Relaxed structures: FrPtF6

Biaxial strain was applied to FrPtF6 in the (0001) plane. Positive strain is tensile. Indices refer to the conventional cell of the ordered crystal (R-3m). The atoms and the rest of the lattice relaxed, so that the only stress is the imposed one.

FrPtF6 (R-3m), relaxed in r2SCAN-L (VASP):
{"group": "R-3m", "cell": {"a": 5.698, "c": 15.63}, "sites": [["F", "18h", 0.0143, 0.5071, 0.0961], ["Fr", "3a", 0, 0, 0], ["Pt", "3b", 0, 0, 0.5]]}

FrPtF6 (R-3m), -1% biaxial strain in the (0001) plane, relaxed in r2SCAN (our DFT code) (doubtful: two programs disagree under PBEsol):
{"group": "R-3m", "cell": {"a": 5.711, "c": 16.025}, "sites": [["F", "18h", 0.02, 0.51, 0.0981], ["Fr", "3a", 0, 0, 0], ["Pt", "3b", 0, 0, 0.5]]}

FrPtF6 (R-3m), -1% biaxial strain in the (0001) plane, relaxed in PBEsol (our DFT code) (doubtful: two programs disagree under PBEsol):
{"group": "R-3m", "cell": {"a": 5.715, "c": 16.223}, "sites": [["F", "18h", 0.0212, 0.5106, 0.0985], ["Fr", "3a", 0, 0, 0], ["Pt", "3b", 0, 0, 0.5]]}

FrPtF6 (R-3m), -1% biaxial strain in the (0001) plane, relaxed in r2SCAN-L (VASP):
{"group": "R-3m", "cell": {"a": 5.642, "c": 15.815}, "sites": [["F", "18h", 0.0118, 0.5059, 0.0967], ["Fr", "3a", 0, 0, 0], ["Pt", "3b", 0, 0, 0.5]]}

FrPtF6 (R-3m), +1% biaxial strain in the (0001) plane, relaxed in r2SCAN (our DFT code) (doubtful: two programs disagree under PBEsol):
{"group": "R-3m", "cell": {"a": 5.827, "c": 15.687}, "sites": [["F", "18h", 0.0254, 0.5127, 0.097], ["Fr", "3a", 0, 0, 0], ["Pt", "3b", 0, 0, 0.5]]}

FrPtF6 (R-3m), +1% biaxial strain in the (0001) plane, relaxed in PBEsol (our DFT code) (doubtful: two programs disagree under PBEsol):
{"group": "R-3m", "cell": {"a": 5.831, "c": 15.957}, "sites": [["F", "18h", 0.0267, 0.5134, 0.0976], ["Fr", "3a", 0, 0, 0], ["Pt", "3b", 0, 0, 0.5]]}

FrPtF6 (R-3m), +1% biaxial strain in the (0001) plane, relaxed in r2SCAN-L (VASP):
{"group": "R-3m", "cell": {"a": 5.756, "c": 15.453}, "sites": [["F", "18h", 0.0169, 0.5085, 0.0955], ["Fr", "3a", 0, 0, 0], ["Pt", "3b", 0, 0, 0.5]]}

FrPtF6 (R-3m), +1% biaxial strain in the (0001) plane, relaxed in HSE03 (our DFT code) (doubtful: the run may have ended in a false, metastable or unconverged electronic or spin state):
{"group": "R-3m", "cell": {"a": 5.96, "c": 16.223}, "sites": [["F", "18h", 0.0345, 0.5172, 0.0997], ["Fr", "3a", 0, 0, 0], ["Pt", "3b", 0, 0, 0.5]]}

FrPtF6 (R-3m), +2% biaxial strain in the (0001) plane, relaxed in r2SCAN (our DFT code) (doubtful: two programs disagree under PBEsol):
{"group": "R-3m", "cell": {"a": 5.885, "c": 15.543}, "sites": [["F", "18h", 0.0281, 0.5141, 0.0965], ["Fr", "3a", 0, 0, 0], ["Pt", "3b", 0, 0, 0.5]]}

FrPtF6 (R-3m), +2% biaxial strain in the (0001) plane, relaxed in PBEsol (our DFT code) (doubtful: two programs disagree under PBEsol):
{"group": "R-3m", "cell": {"a": 5.888, "c": 15.835}, "sites": [["F", "18h", 0.0295, 0.5147, 0.0972], ["Fr", "3a", 0, 0, 0], ["Pt", "3b", 0, 0, 0.5]]}

FrPtF6 (R-3m), +2% biaxial strain in the (0001) plane, relaxed in r2SCAN-L (VASP):
{"group": "R-3m", "cell": {"a": 5.813, "c": 15.304}, "sites": [["F", "18h", 0.0197, 0.5098, 0.095], ["Fr", "3a", 0, 0, 0], ["Pt", "3b", 0, 0, 0.5]]}

FrPtF6 (R-3m), +2% biaxial strain in the (0001) plane, other dimensions held, relaxed in r2SCAN (our DFT code) (doubtful: two programs disagree under PBEsol):
{"group": "R-3m", "cell": {"a": 5.885, "c": 15.847}, "sites": [["F", "18h", 0.0289, 0.5144, 0.0975], ["Fr", "3a", 0, 0, 0], ["Pt", "3b", 0, 0, 0.5]]}

FrPtF6 (R-3m), +2% biaxial strain in the (0001) plane, other dimensions held, relaxed in PBEsol (our DFT code) (doubtful: two programs disagree under PBEsol):
{"group": "R-3m", "cell": {"a": 5.888, "c": 16.07}, "sites": [["F", "18h", 0.03, 0.515, 0.098], ["Fr", "3a", 0, 0, 0], ["Pt", "3b", 0, 0, 0.5]]}

FrPtF6 (R-3m), +2% biaxial strain in the (0001) plane, other dimensions held, relaxed in r2SCAN-L (VASP):
{"group": "R-3m", "cell": {"a": 5.813, "c": 15.638}, "sites": [["F", "18h", 0.0206, 0.5103, 0.096], ["Fr", "3a", 0, 0, 0], ["Pt", "3b", 0, 0, 0.5]]}

FrPtF6 (R-3m), +2% biaxial strain in the (0001) plane, other dimensions held, relaxed in HSE03 (our DFT code):
{"group": "R-3m", "cell": {"a": 6.019, "c": 16.364}, "sites": [["F", "18h", 0.0409, 0.5204, 0.0987], ["Fr", "3a", 0, 0, 0], ["Pt", "3b", 0, 0, 0.5]]}

FrPtF6 (R-3m), +2% biaxial strain in the (0001) plane, other dimensions held, relaxed in HSE06 (our DFT code):
{"group": "R-3m", "cell": {"a": 6.011, "c": 16.376}, "sites": [["F", "18h", 0.0407, 0.5203, 0.0988], ["Fr", "3a", 0, 0, 0], ["Pt", "3b", 0, 0, 0.5]]}
